Relaxed structures: amorphous SiO2/HfO2 with an oxide layer of 50% Li and 50% Nd

Each slab has the added oxide between SiO2 below and HfO2 above. Learned potentials melted, quenched and relaxed it. DFT then relaxed only its middle, for up to 12 steps.

A slab (Hf24Li4Nd4O104Si24), relaxed in r2SCAN:
160
Lattice="10.5 0 0 0 10.5 0 0 0 29" pbc="T T F"
O 6.117 7.909 5.535
O 3.55 8.438 5.473
O 8.722 7.001 5.706
O 0.806 8.001 5.667
O 2.307 5.9 5.914
O 5.354 0.035 6.132
Si 2.321 7.546 6.095
O 6.654 5.325 6.175
Si 4.986 8.916 6.16
Si 7.18 6.887 6.265
O 6.625 2.439 6.537
Si 10.06 7.42 6.572
O 7.717 10.283 7.001
Si 6.469 0.862 7.057
O 0.992 3.598 7.108
Si 6.401 3.985 7.118
Si 1.484 5.181 7.163
O 0.138 6.085 7.332
O 9.618 8.591 7.623
O 4.889 4.062 7.687
O 2.421 7.739 7.71
O 7.299 7.582 7.751
O 4.834 8.659 7.766
Si 8.091 9.01 7.988
O 7.447 4.266 8.317
Si 1.266 2.675 8.443
O 2.571 5.163 8.389
O 0.709 1.144 8.555
O 2.889 2.609 8.634
Si 3.432 8.661 8.56
O 2.777 10.134 8.553
O 6.251 1.048 8.682
Si 3.678 4.028 8.754
O 8.085 9.786 9.42
Si 1.475 0.034 9.488
Si 7.434 0.754 9.768
O 8.27 2.172 9.817
O 0.822 3.589 9.78
Si 7.826 3.775 9.817
O 0.416 9.363 9.816
O 3.51 7.96 10.015
O 4.266 4.182 10.215
O 8.88 4.907 10.233
O 6.664 3.969 10.923
O 2.363 5.644 10.867
O 2.022 0.548 10.957
Si 1.33 4.409 11.116
O 9.381 7.381 11.081
O 6.833 0.411 11.213
Si 2.723 7.164 11.205
Si 10.465 8.622 11.219
Si 5.151 3.762 11.486
Si 9.257 5.797 11.534
O 1.324 7.834 11.597
O 4.982 2.196 11.772
O 4.343 10.245 11.929
O 0.157 5.122 11.98
Si 5.581 0.772 12.132
O 2.064 3.372 12.089
Si 2.832 0.21 12.312
O 10.022 9.702 12.308
Li 6.31 5.915 12.482
O 3.675 7.396 12.516
O 8.214 5.662 12.746
O 4.919 4.647 12.783
O 2.145 9.548 13.255
O 2.985 1.421 13.419
Si 1.843 2.669 13.537
O 6.15 0.588 13.635
O 0.439 1.896 13.624
Si 3.051 8.226 13.836
O 7.467 2.903 14.241
Hf 10.433 10.447 14.222
O 6.365 6.4 14.275
Nd 7.322 8.565 14.273
O 2.241 7.098 14.626
O 4.255 8.922 14.621
O 8.501 0.469 14.72
Si 7.175 1.403 14.707
O 2.319 3.671 14.719
Hf 7.695 4.862 14.704
Li 0.24 6.999 14.713
O 9.639 8.586 14.798
Nd 4.197 5.456 14.886
O 9.444 5.207 15.506
O 1.31 0.284 15.664
Nd 3.741 0.418 15.702
O 6.244 1.112 16.021
O 6.114 4.451 16.061
O 6.553 8.326 16.197
Nd 0.812 4.177 16.648
Li 9.482 8.947 16.585
O 2.487 5.719 17.298
O 2.883 2.113 17.399
O 0.108 2.21 17.495
O 3.005 9.745 17.496
O 7.979 2.532 17.66
O 0.304 9.414 17.757
O 8.149 9.549 17.776
Hf 1.308 0.628 17.853
O 7.445 5.999 17.919
Hf 6.903 0.752 17.998
Hf 6.564 4.047 18.009
Li 1.256 7.839 18.115
Hf 6.605 7.942 18.08
O 5.562 2.152 18.592
O 4.766 7.394 18.648
O 5.631 9.805 18.635
O 10.148 4.433 18.751
O 4.782 4.5 18.761
Hf 3.345 5.903 19.053
O 10.203 7.444 19.086
Hf 9.377 2.502 19.167
Hf 3.693 2.6 19.16
Hf 3.792 9.264 19.215
Hf 8.972 5.95 19.302
Hf 9.457 9.401 19.307
O 10.488 0.731 19.507
O 2.774 0.695 19.65
O 7.943 0.808 19.718
O 2.456 4.143 19.728
O 7.767 4.13 19.744
O 2.472 7.731 19.682
O 7.789 7.825 19.773
O 3.754 2.469 21.371
O 9.003 2.466 21.369
O 3.755 5.957 21.369
O 9.003 5.963 21.369
O 3.757 9.458 21.365
O 9.01 9.46 21.369
O 1.224 2.461 21.56
O 6.475 2.463 21.563
O 1.225 5.96 21.56
O 6.476 5.961 21.566
O 1.23 9.461 21.567
O 6.48 9.459 21.558
Hf 2.341 0.712 21.85
Hf 7.593 0.713 21.845
Hf 2.344 7.71 21.847
Hf 2.344 4.212 21.852
Hf 7.593 4.212 21.852
Hf 7.596 7.71 21.851
Hf 5.009 9.458 22.949
Hf 5.006 2.461 22.956
Hf 10.255 2.461 22.954
Hf 5.007 5.959 22.957
Hf 10.258 5.96 22.954
Hf 10.256 9.46 22.956
O 3.71 0.713 23.321
O 8.957 0.715 23.322
O 3.711 4.218 23.33
O 8.962 4.218 23.327
O 3.713 7.711 23.32
O 8.964 7.713 23.326
O 0.9 0.712 23.379
O 6.151 0.708 23.37
O 0.904 4.208 23.377
O 6.155 4.208 23.381
O 0.906 7.708 23.377
O 6.156 7.712 23.378

A slab (Hf24Li4Nd4O104Si24), relaxed in r2SCAN:
160
Lattice="10.5 0 0 0 10.5 0 0 0 28" pbc="T T F"
O 10.174 3.996 5.084
O 0.719 6.55 5.151
O 10.313 9.225 5.244
O 7.575 3.194 5.385
O 9.475 1.37 5.475
O 2.319 4.42 5.462
O 6.128 1.006 5.561
O 4.923 3.544 5.736
Si 0.816 5 5.716
Si 9.132 2.937 5.792
Si 0.765 8.012 5.855
O 2.261 8.677 5.915
O 4.152 6.164 6.004
Si 10.264 0.127 6.128
Si 6.217 2.586 6.062
O 5.412 8.695 6.138
Si 3.755 4.588 6.235
O 3.888 0.28 6.315
O 1.303 0.606 6.344
Si 5.433 10.312 6.456
Si 2.505 10.096 6.717
Si 4.936 7.294 6.881
O 0.504 5.069 7.314
O 6.242 6.45 7.328
O 9.269 3.171 7.396
O 0.287 7.834 7.399
O 9.679 10.195 7.591
O 6.409 2.52 7.688
O 8.171 8.088 7.749
O 3.454 4.271 7.798
O 6.099 10.469 7.939
Si 9.619 8.668 8.149
Si 9.75 4.507 8.181
O 4.032 7.667 8.185
O 8.523 5.543 8.307
Si 7.463 6.754 8.321
O 2.544 9.824 8.309
Si 6.594 1.3 8.749
Si 3.355 8.754 9.21
O 1.906 2.788 9.3
Si 3.019 4.046 9.305
O 8.054 1.331 9.423
O 2.038 5.361 9.485
O 10.048 4.018 9.706
O 6.877 7.084 9.759
O 9.842 8.663 9.761
O 5.66 1.304 10.114
O 2.336 7.941 10.159
O 4.202 9.654 10.245
Si 0.648 2.928 10.276
O 4.131 3.916 10.377
O 10.319 1.583 10.585
Si 1.848 6.477 10.584
Si 8.655 1.381 10.969
O 0.261 6.528 10.951
Li 0.049 10.262 11.002
Si 4.85 0.344 11.15
Li 5.774 3.951 11.064
Li 8.63 4.267 11.2
Si 9.921 7.896 11.239
Si 7.049 6.722 11.327
O 7.119 5.169 11.568
O 1.161 3.534 11.692
O 8.666 10.478 11.709
O 8.117 2.61 11.844
O 8.444 7.496 11.795
O 2.689 5.929 11.874
O 3.849 1.339 11.971
O 5.747 7.367 12.047
O 0.246 8.834 12.238
O 5.65 10.015 12.32
Si 2.109 4.517 12.516
Si 5.438 8.58 13.087
O 3.437 3.826 13.155
Li 1.838 9.171 13.335
Si 3.853 2.219 13.372
O 1.275 5.192 13.693
O 3.95 8.374 13.696
Nd 8.959 9.761 13.947
O 9.826 1.514 14.054
O 5.276 2.215 14.103
O 2.628 1.622 14.244
Nd 7.832 2.654 14.306
O 6.577 8.349 14.255
Nd 3.478 6.253 14.538
O 9.256 7.419 14.746
O 8.398 5.001 14.785
O 0.865 9.996 14.825
O 7.317 0.544 14.919
Hf 10.325 5.673 15.037
Hf 0.899 1.554 15.188
O 5.653 5.548 15.339
Hf 7.367 6.748 15.261
O 1.427 7.046 15.411
O 0.458 3.644 15.499
Nd 5.415 0.777 16.072
Hf 1.042 8.71 16.348
O 2.894 9.563 16.663
O 9.123 2.197 16.83
O 3.976 2.615 16.77
O 3.468 5.554 16.752
O 6.533 2.692 16.882
O 9.74 9.363 16.865
Hf 5.22 4.313 17.001
O 9.943 5.535 17.065
O 7.572 7.44 17.106
O 1.3 1.811 17.281
Hf 0.012 3.532 17.436
O 6.899 0.162 17.877
O 6.62 5.115 18.083
O 1.687 7.762 18.211
Hf 7.883 1.96 18.308
Hf 8.4 9.287 18.256
Hf 2.907 2.412 18.382
Hf 8.367 5.876 18.414
O 1.594 4.151 18.546
Hf 2.654 5.906 18.488
Hf 3.213 9.114 18.54
O 3.832 0.575 18.889
O 9.081 3.91 18.914
O 4.116 4.135 18.901
O 4.166 7.445 18.932
O 9.214 0.528 18.994
O 9.237 7.581 19.047
O 2.821 2.297 20.586
O 8.072 2.299 20.59
O 2.813 5.783 20.589
O 8.063 5.783 20.591
O 2.82 9.287 20.588
O 8.072 9.287 20.589
O 0.096 2.289 20.781
O 5.347 2.292 20.783
O 0.089 5.785 20.785
O 5.339 5.791 20.79
O 0.096 9.284 20.777
O 5.342 9.288 20.784
Hf 4.231 0.541 21.072
Hf 9.482 0.536 21.071
Hf 4.226 4.04 21.076
Hf 9.472 4.036 21.076
Hf 4.226 7.538 21.076
Hf 9.477 7.534 21.073
Hf 1.563 2.288 22.168
Hf 6.814 2.291 22.173
Hf 1.558 5.783 22.172
Hf 6.809 5.789 22.176
Hf 1.562 9.284 22.168
Hf 6.812 9.288 22.17
O 2.854 0.54 22.537
O 8.105 0.541 22.537
O 2.849 4.037 22.546
O 2.85 7.536 22.543
O 8.102 7.536 22.541
O 0.415 0.534 22.596
O 5.665 0.54 22.599
O 0.408 4.035 22.602
O 5.658 4.04 22.605
O 8.099 4.04 22.552
O 0.411 7.537 22.601
O 5.661 7.543 22.606

A slab (Hf24Li4Nd4O104Si24), relaxed in r2SCAN:
160
Lattice="10.5 0 0 0 10.5 0 0 0 28" pbc="T T F"
O 3.506 0.895 5.022
O 6.03 0.002 5.149
O 8.492 1.073 5.25
O 0.724 1.404 5.172
O 3.828 8.836 5.461
Si 4.524 10.298 5.685
Si 2.151 1.126 5.905
Si 9.848 1.529 6.029
O 1.508 7.546 6.022
Si 7.138 0.727 6.095
O 4.62 3.964 6.134
O 7.426 4.479 6.078
O 1.972 4.996 6.231
O 9.909 5.659 6.312
O 9.697 3.078 6.436
Si 2.565 8.672 6.505
O 1.912 10.171 6.627
O 6.497 2.115 6.665
Si 6.124 3.7 6.737
Si 0.924 6.165 6.696
O 2.488 2.455 6.801
Si 3.104 3.962 6.801
Si 8.919 4.444 6.784
O 4.598 0.019 7.323
O 9.974 0.565 7.342
O 7.571 10.186 7.278
O 3.237 8.404 7.979
Si 8.942 10.105 8.161
O 6.092 4.233 8.28
O 3.309 4.565 8.266
O 0.801 6.593 8.265
O 8.658 4.427 8.402
O 9.435 8.549 8.395
Si 4.135 9.627 8.608
Si 7.357 3.992 9.261
Si 10.422 7.573 9.293
O 3.405 0.247 9.536
O 5.256 8.923 9.522
O 8.746 0.115 9.703
O 7.442 2.413 9.674
Li 2.71 7.489 9.655
Si 3.055 4.297 9.827
O 10.041 2.286 9.999
O 3.839 2.886 10.069
O 0.988 8.338 10.206
O 1.484 3.986 10.264
O 9.442 6.777 10.332
Si 8.623 1.59 10.387
Si 3.415 1.437 10.613
O 7.307 4.823 10.592
O 3.391 5.618 10.6
Si 0.747 2.746 10.952
O 1.838 1.516 11.109
O 5.796 6.871 11.1
Si 5.141 8.375 11.109
Li 10.271 9.688 11.081
O 3.55 8.26 11.389
Si 6.749 5.775 11.752
O 4.279 1.196 11.94
Si 9.316 7.178 11.929
O 8.537 1.477 11.999
O 5.946 9.249 12.155
Nd 2.321 6.629 12.343
O 9.21 8.752 12.27
O 0.159 2.965 12.443
O 7.998 6.433 12.528
O 6.098 4.771 12.83
O 0.082 6.699 12.817
Li 1.863 0.662 12.853
Si 9.691 1.807 13.166
O 0.092 0.462 13.332
Si 4.464 1.739 13.477
O 4.095 3.325 13.643
O 4.043 5.93 13.922
Si 5.019 4.625 14.005
O 5.857 1.401 14.114
O 3.208 0.915 14.173
Nd 6.629 9.815 14.171
Nd 10.419 8.733 14.327
O 2.068 7.684 14.427
O 9.095 2.338 14.543
Hf 3.624 7.268 15.433
O 4.935 8.768 15.416
O 8.481 9.197 15.374
O 5.731 4.572 15.461
Si 2.482 0.848 15.636
O 1.536 10.025 15.635
Li 10.29 1.36 15.815
O 1.578 2.164 15.823
Nd 8.392 3.899 16.211
O 10.385 5.13 16.673
O 3.505 5.744 16.794
O 3.53 0.521 16.859
O 10.282 7.923 17.007
O 6.671 0.037 17.051
O 6.612 2.876 17.238
O 10.015 2.605 17.255
Hf 1.239 3.715 17.296
O 6.644 7.976 17.333
O 3.109 8.238 17.262
O 10.084 10.46 17.302
O 3.254 3.128 17.392
Hf 4.958 4.093 17.376
Hf 8.351 9.293 17.41
Hf 5.04 9.384 17.485
Hf 1.265 9.301 17.603
O 8.204 5.576 18.047
Hf 10.146 6.41 18.305
O 1.5 5.461 18.55
Hf 6.719 1.507 18.719
O 5.109 5.571 18.696
Hf 3.167 6.66 18.682
O 1.578 0.338 18.813
Hf 3.273 1.546 18.759
O 8.309 0.225 18.925
O 4.92 0.354 18.924
Hf 10.028 1.361 18.861
Hf 6.787 6.726 18.859
O 1.361 2.782 19.11
O 1.418 7.916 19.124
O 8.558 7.922 19.098
O 4.874 8.058 19.136
O 8.423 2.67 19.237
O 4.965 2.845 19.165
O 3.181 4.509 20.774
O 6.686 4.508 20.77
O 10.196 4.508 20.774
O 3.19 9.757 20.782
O 6.694 9.758 20.784
O 10.195 9.759 20.778
O 3.193 1.981 20.975
O 6.697 1.982 20.972
O 10.196 1.981 20.977
O 3.189 7.232 20.976
O 6.691 7.232 20.967
O 10.19 7.233 20.97
Hf 1.444 3.099 21.263
Hf 4.943 3.098 21.256
Hf 8.447 3.096 21.259
Hf 1.439 8.35 21.263
Hf 4.941 8.349 21.266
Hf 8.441 8.35 21.262
Hf 3.195 0.512 22.366
Hf 6.696 0.515 22.366
Hf 10.195 0.51 22.366
Hf 3.187 5.76 22.36
Hf 6.688 5.762 22.355
Hf 10.189 5.763 22.36
O 1.44 4.47 22.736
O 4.936 4.469 22.725
O 8.44 4.471 22.726
O 1.442 9.718 22.738
O 4.944 9.719 22.739
O 8.449 9.719 22.736
O 1.446 1.661 22.793
O 4.947 1.661 22.785
O 8.445 1.662 22.793
O 1.436 6.912 22.789
O 4.941 6.909 22.788
O 8.437 6.911 22.787

A slab (Hf24Li4Nd4O104Si24), relaxed in r2SCAN:
160
Lattice="10.5 0 0 0 10.5 0 0 0 28" pbc="T T F"
O 4.682 3.587 5.083
O 3.889 1.062 5.168
O 7.399 4.626 5.195
O 5.248 6.187 5.161
O 4.439 8.883 5.258
O 2.062 2.992 5.52
O 0.279 1.008 5.6
Si 5.783 4.693 5.579
Si 3.622 2.554 5.806
O 9.86 3.636 5.771
O 9.553 6.292 5.929
O 8.658 9.953 5.856
Si 5.192 7.603 5.956
Si 4.602 10.347 5.965
O 6.201 0.14 6.132
Si 0.587 2.57 6.092
Si 8.778 4.847 6.096
O 6.732 8.081 6.233
O 0.325 8.695 6.367
Si 10.162 10.208 6.397
Si 7.301 9.563 6.635
Si 10.303 7.266 7.021
O 5.727 4.439 7.171
O 4.367 7.405 7.326
O 3.867 2.398 7.426
O 4.069 10.345 7.51
O 8.222 4.952 7.642
O 1.017 6.368 7.637
O 0.714 2.523 7.708
O 10.142 0.188 7.951
O 7.586 9.566 8.238
Si 6.739 4.906 8.329
O 9.318 7.638 8.265
Si 4.22 1.172 8.452
Si 10.347 1.604 8.719
Si 4.479 6.776 8.799
O 8.962 2.336 9.021
O 5.835 5.99 9.024
O 3.098 6.026 9.203
Si 1.482 6.316 9.203
Si 8.405 8.547 9.235
O 5.554 1.365 9.328
O 2.986 1.166 9.477
O 6.88 3.79 9.46
O 0.75 5.103 10
O 7.325 7.644 9.998
O 4.718 7.884 10.044
O 0.506 1.226 10.132
O 1.204 7.669 10.062
Si 8.148 3.1 10.172
O 9.453 9.107 10.35
Si 1.986 1.016 10.739
Si 5.781 1.857 10.87
O 8.952 4.235 10.939
O 7.396 2.01 11.123
Si 6.097 7.85 11.066
Si 0.021 8.126 11.143
O 4.942 3.161 11.301
Li 1.921 4.016 11.323
Si 10.203 5.181 11.328
Li 3.741 6.468 11.352
O 9.666 6.721 11.437
O 2.5 10.264 11.626
O 2.19 2.187 11.842
O 5.382 0.728 11.947
O 5.569 6.591 11.998
Li 7.221 0.025 12.149
O 3.245 4.95 12.143
O 6.622 8.858 12.148
O 0.543 4.665 12.54
Si 4.291 3.89 12.63
O 0.474 8.659 12.555
Hf 3.639 0.89 12.888
O 8.758 10.484 13.107
O 5.55 4.586 13.447
O 9.216 2.822 13.591
Si 5.558 6.267 13.629
O 3.765 2.773 13.699
Si 9.123 1.246 14.005
Nd 8.805 8.281 14.039
Nd 1.128 3.205 14.245
O 4.163 6.757 14.301
O 6.994 6.482 14.361
Nd 2.173 8.332 14.39
O 3.448 10.4 14.461
O 0.101 0.965 14.658
Nd 7.2 3.626 14.828
O 0.188 7.193 14.752
O 7.815 1.411 15.013
O 1.383 4.686 15.864
O 2.11 1.832 16.222
O 5.534 2.115 16.207
O 8.716 4.777 16.245
O 5.684 4.825 16.36
O 2.225 7.113 16.443
O 8.83 7.423 16.409
O 1.987 9.704 16.385
Hf 0.264 6.181 16.524
O 9.005 10.113 16.482
O 5.568 7.387 16.606
O 5.595 10.09 16.563
Hf 0.459 0.686 16.653
Hf 3.832 0.889 16.704
Hf 7.18 0.805 16.812
Hf 3.976 6.189 16.79
Hf 7.244 6.288 16.892
O 10.048 2.273 17.321
O 7.338 2.482 17.913
Hf 5.465 3.472 17.967
O 0.285 7.652 18.047
Hf 9.055 8.78 18.038
Hf 9.049 3.756 18.069
Hf 2.075 8.631 18.085
Hf 5.532 8.78 18.102
O 3.938 2.235 18.179
Li 2.367 3.407 18.272
O 3.898 4.901 18.314
O 3.832 7.566 18.324
O 0.065 5.029 18.387
O 7.31 7.681 18.385
O 3.736 10.112 18.398
O 7.267 4.988 18.49
O 0.331 10.171 18.473
O 7.305 10.185 18.522
O 2.028 3.779 20.144
O 5.527 3.778 20.144
O 9.022 3.78 20.147
O 2.038 9.029 20.14
O 5.539 9.028 20.145
O 9.033 9.03 20.141
O 2.03 1.058 20.334
O 5.532 1.056 20.341
O 9.031 1.06 20.338
O 2.032 6.307 20.338
O 5.534 6.308 20.34
O 9.033 6.308 20.339
Hf 0.281 5.194 20.627
Hf 3.782 5.194 20.625
Hf 7.281 5.193 20.628
Hf 0.281 10.445 20.62
Hf 3.781 10.444 20.624
Hf 7.282 10.444 20.627
Hf 2.028 2.529 21.727
Hf 5.528 2.532 21.73
Hf 9.028 2.53 21.731
Hf 2.035 7.782 21.726
Hf 5.536 7.781 21.731
Hf 9.035 7.781 21.728
O 3.776 1.386 22.15
O 0.273 3.826 22.101
O 3.777 3.829 22.102
O 7.271 3.826 22.105
O 3.783 6.637 22.15
O 0.284 9.077 22.093
O 3.786 9.08 22.102
O 7.287 9.077 22.103
O 0.28 1.383 22.151
O 7.28 1.383 22.155
O 0.285 6.635 22.154
O 7.285 6.634 22.156

A slab (Hf24Li4Nd4O104Si24), relaxed in r2SCAN:
160
Lattice="10.5 0 0 0 10.5 0 0 0 28" pbc="T T F"
O 6.337 0.711 5.126
O 6.951 3.549 5.056
O 4.456 2.57 5.427
O 8.089 6.135 5.382
O 9.718 8.455 5.439
Si 6.037 2.273 5.568
O 7.079 8.586 5.608
O 1.895 8.942 5.59
O 0.237 0.528 5.733
Si 7.242 4.876 6.029
Si 8.378 7.651 5.974
Si 0.393 9.435 6.032
Si 6.135 9.835 6.047
O 2.039 2.406 6.063
O 3.613 6.975 6.118
O 4.548 9.423 6.098
O 5.799 5.492 6.422
Si 3.227 8.515 6.445
Si 0.662 1.818 6.639
O 9.952 2.892 6.554
Si 3.451 2.865 6.682
O 3.433 4.455 6.964
Si 4.321 5.8 6.988
O 6.229 2.314 7.165
O 8.01 4.345 7.373
O 6.647 10.227 7.545
O 8.595 7.397 7.561
O 0.296 9.447 7.645
Si 8.977 3.139 7.837
O 2.76 8.645 8.019
O 3.767 2.085 8.1
Si 6.831 1.205 8.166
O 0.946 1.65 8.25
O 8.358 1.677 8.268
O 4.397 6.359 8.485
Si 1.286 8.733 8.707
O 0.512 7.299 8.883
Si 9.352 7.314 8.973
O 9.84 3.493 9.182
O 5.92 1.196 9.486
Si 4.426 1.913 9.55
Si 0.622 2.536 9.571
O 8.964 5.998 9.852
O 8.845 8.578 9.875
O 4.735 3.447 9.952
Si 4.565 6.434 10.12
O 1.336 9.564 10.127
O 1.71 3.542 10.21
O 3.521 1.088 10.53
O 3.18 5.755 10.62
O 4.703 7.941 10.561
O 0.101 1.48 10.683
O 5.713 5.515 10.943
Si 1.998 4.859 11.137
Si 5.651 3.893 11.202
O 0.729 5.827 11.206
Si 0.641 0.047 11.275
Li 8.696 3.211 11.345
Si 9.627 5.866 11.337
O 6.955 3.048 11.464
Si 8.788 8.684 11.496
Nd 3.827 9.664 11.671
O 9.813 9.863 11.913
O 9.303 7.267 12.13
O 7.356 8.977 12.107
O 9.243 4.703 12.347
O 1.631 0.352 12.484
O 4.744 3.362 12.532
Li 6.051 1.684 12.655
O 2.299 4.431 12.695
O 2.722 8.27 13.064
O 5.475 10.315 13.192
Si 3.624 3.95 13.546
Si 6.545 9.149 13.54
Li 4.008 7.085 13.823
O 5.871 7.676 13.893
O 4.418 5.166 14.3
Nd 1.025 1.422 14.462
Nd 10.074 5.643 14.452
O 0.454 7.855 14.472
Si 1.975 8.386 14.472
O 2.997 2.888 14.603
Hf 6.426 5.735 14.639
O 7.661 9.688 14.623
O 7.534 4.079 14.736
Li 9.204 8.442 14.719
O 8.135 6.808 14.998
O 10.429 3.443 15.067
O 2.236 9.921 15.162
O 2.867 7.336 15.387
O 9.437 1.117 15.634
Hf 8.709 3.095 16.054
Hf 8.118 10.354 16.513
O 6.212 5.772 16.6
O 9.185 8.586 16.738
O 7.171 1.691 16.805
Nd 2.672 3.645 16.814
O 8.979 5.181 16.82
O 1.115 5.431 16.779
O 1.635 1.507 16.886
O 6.664 8.75 16.901
Hf 7.917 7.007 17.097
O 1.25 8.674 17.12
Hf 2.635 10.188 17.203
Hf 2.444 6.968 17.295
O 4.709 3.26 17.644
O 4.479 0.358 17.789
O 3.695 8.471 17.888
O 9.532 3.117 17.985
O 3.673 5.567 17.968
O 9.483 0.087 18.256
Hf 5.884 1.794 18.342
Hf 5.516 5.069 18.402
Hf 10.387 5.124 18.371
Hf 0.279 1.645 18.476
Hf 10.359 8.682 18.483
Hf 5.52 8.948 18.454
O 9.263 6.914 18.663
O 1.38 3.496 18.893
O 6.48 6.98 18.857
O 6.785 3.552 18.992
O 1.266 6.914 18.98
O 1.537 10.441 18.957
O 6.766 10.486 18.969
O 0.231 1.725 20.575
O 5.479 1.726 20.582
O 0.231 5.226 20.576
O 5.48 5.225 20.582
O 0.231 8.725 20.577
O 5.481 8.725 20.581
O 2.758 1.72 20.777
O 8.006 1.721 20.777
O 2.758 5.221 20.775
O 8.007 5.221 20.776
O 2.759 8.721 20.773
O 8.008 8.72 20.777
Hf 1.645 3.471 21.06
Hf 6.894 3.471 21.066
Hf 1.645 6.97 21.059
Hf 6.894 6.971 21.066
Hf 1.646 10.47 21.061
Hf 6.895 10.47 21.066
Hf 4.231 1.719 22.166
Hf 9.483 1.72 22.161
Hf 4.23 5.22 22.166
Hf 9.482 5.22 22.162
Hf 4.23 8.719 22.164
Hf 9.483 8.719 22.163
O 0.278 3.472 22.532
O 5.526 3.472 22.54
O 0.279 6.973 22.534
O 5.526 6.973 22.539
O 0.278 10.474 22.533
O 5.526 10.472 22.538
O 3.085 3.471 22.588
O 8.338 3.471 22.588
O 3.085 6.97 22.587
O 8.337 6.97 22.59
O 3.086 10.47 22.588
O 8.338 10.47 22.589

A slab (Hf24Li4Nd4O104Si24), relaxed in r2SCAN:
160
Lattice="10.5 0 0 0 10.5 0 0 0 28" pbc="T T F"
O 7.549 8.555 5.111
O 10.416 8.448 5.247
O 9.002 6.321 5.292
O 5.518 10.246 5.455
O 6.22 2.295 5.642
Si 8.935 7.883 5.652
O 3.552 1.296 5.752
O 8.865 1.651 5.835
O 2.024 6.709 5.904
O 2.268 9.375 5.864
O 0.997 1.225 5.981
Si 5.123 1.172 6.132
O 8.237 4.099 6.102
O 0.493 4.634 6.05
Si 1.264 8.144 6.151
Si 6.49 9.203 6.189
Si 9.44 5.14 6.32
Si 2.34 0.419 6.386
Si 7.66 2.62 6.354
Si 10.136 1.412 6.805
Si 1.809 5.321 6.771
O 5.609 8.139 7.045
O 3.163 4.462 7.073
O 7.305 10.165 7.238
O 8.773 8.165 7.26
O 9.89 0.076 7.684
O 0.75 8.021 7.7
O 5.156 1.197 7.77
O 10.246 2.674 7.834
O 9.471 5.821 7.798
O 2.434 0.303 7.996
O 7.465 2.416 7.958
Si 8.641 9.618 7.962
O 1.423 5.681 8.324
O 5.323 3.706 8.47
Si 4.047 4.688 8.465
O 4.529 6.225 8.476
Si 0.167 6.698 8.496
Si 5.025 7.752 8.521
Si 6.013 2.256 8.667
O 3.753 8.69 8.937
Si 2.758 9.922 9.328
Si 0.009 2.643 9.447
O 6.263 7.956 9.524
O 8.508 9.454 9.551
O 3.199 4.327 9.788
O 0.819 1.456 10.017
O 10.131 7.067 9.995
O 1.494 9.285 10.055
O 6.238 1.72 10.162
O 9.075 2.897 10.21
Li 10.427 10.313 10.23
O 3.59 0.287 10.442
O 0.613 4.083 10.383
Si 7.333 8.726 10.406
Si 2.179 4.726 10.99
Si 9.66 3.866 11.372
O 8.826 5.228 11.418
O 1.999 6.241 11.36
Si 9.317 6.755 11.389
O 7.942 7.63 11.414
O 6.691 9.816 11.369
Si 6.477 0.955 11.571
Li 0.835 1.371 11.906
Si 3.691 0.226 12.056
Nd 1.468 8.476 12.146
O 10.133 10.197 12.071
O 2.51 3.728 12.217
O 5.104 0.904 12.403
O 7.706 1.444 12.443
O 3.865 9.15 12.613
O 10.101 3.253 12.74
O 10.118 7.135 12.719
O 2.304 0.588 12.787
Li 6.953 8.402 13.046
Hf 8.965 0.277 13.574
Si 3.042 3.434 13.747
O 4.412 2.68 13.81
O 8.505 8.809 14.148
Si 4.137 8.919 14.265
O 5.712 8.661 14.444
O 0.696 9.232 14.448
O 1.823 2.657 14.523
O 3.296 4.812 14.548
O 3.187 7.635 14.539
O 10.171 1.391 14.704
O 0.605 5.604 14.697
Hf 10.296 3.636 14.815
Hf 10.085 7.516 14.834
Hf 1.603 0.554 14.949
O 7.451 0.371 15.007
O 8.476 4.379 15.149
O 3.562 10.193 15.098
Nd 5.668 1.89 15.406
Hf 2.419 6.158 15.553
Hf 7.249 9.001 15.86
O 8.519 7.171 15.999
O 5.964 3.979 16.503
Hf 7.385 5.381 16.494
O 0.902 7.345 16.518
O 0.238 3.515 16.723
O 6.124 7.209 16.75
O 1.284 0.25 16.911
O 3.839 1.986 16.88
O 5.906 10.389 16.951
O 3.179 5.94 17.461
O 8.536 9.695 17.499
Nd 3.745 0.147 18.109
Nd 4.354 3.782 18.13
O 8.412 4.982 18.098
Hf 10.277 0.211 18.213
O 8.651 1.708 18.252
Hf 4.935 7.274 18.338
O 3.206 8.364 18.26
Hf 9.83 3.556 18.417
Hf 1.512 7.208 18.37
Hf 7.087 0.333 18.499
O 5.74 1.763 18.944
O 0.608 5.433 18.945
O 0.531 8.917 18.946
O 0.598 1.916 18.995
O 5.69 5.55 18.96
O 5.933 8.963 19.008
Li 8.578 6.619 19.136
O 4.453 0.166 20.584
O 9.703 0.165 20.576
O 4.448 3.67 20.586
O 9.7 3.673 20.576
O 4.449 7.167 20.586
O 9.7 7.165 20.576
O 1.73 0.162 20.775
O 6.977 0.164 20.777
O 1.728 3.661 20.778
O 6.974 3.665 20.781
O 1.728 7.161 20.78
O 6.976 7.164 20.782
Hf 0.618 1.91 21.06
Hf 5.865 1.914 21.07
Hf 0.614 5.412 21.063
Hf 5.862 5.415 21.071
Hf 0.617 8.91 21.061
Hf 5.866 8.915 21.069
Hf 3.2 0.16 22.167
Hf 8.454 0.163 22.162
Hf 3.198 3.66 22.17
Hf 8.452 3.664 22.164
Hf 3.2 7.16 22.17
Hf 8.453 7.162 22.165
O 4.495 1.914 22.541
O 9.747 1.916 22.53
O 4.493 5.415 22.544
O 9.746 5.417 22.537
O 4.495 8.913 22.541
O 9.748 8.913 22.532
O 2.053 1.909 22.591
O 7.308 1.913 22.591
O 2.052 5.409 22.593
O 7.306 5.414 22.594
O 2.053 8.912 22.592
O 7.307 8.915 22.592
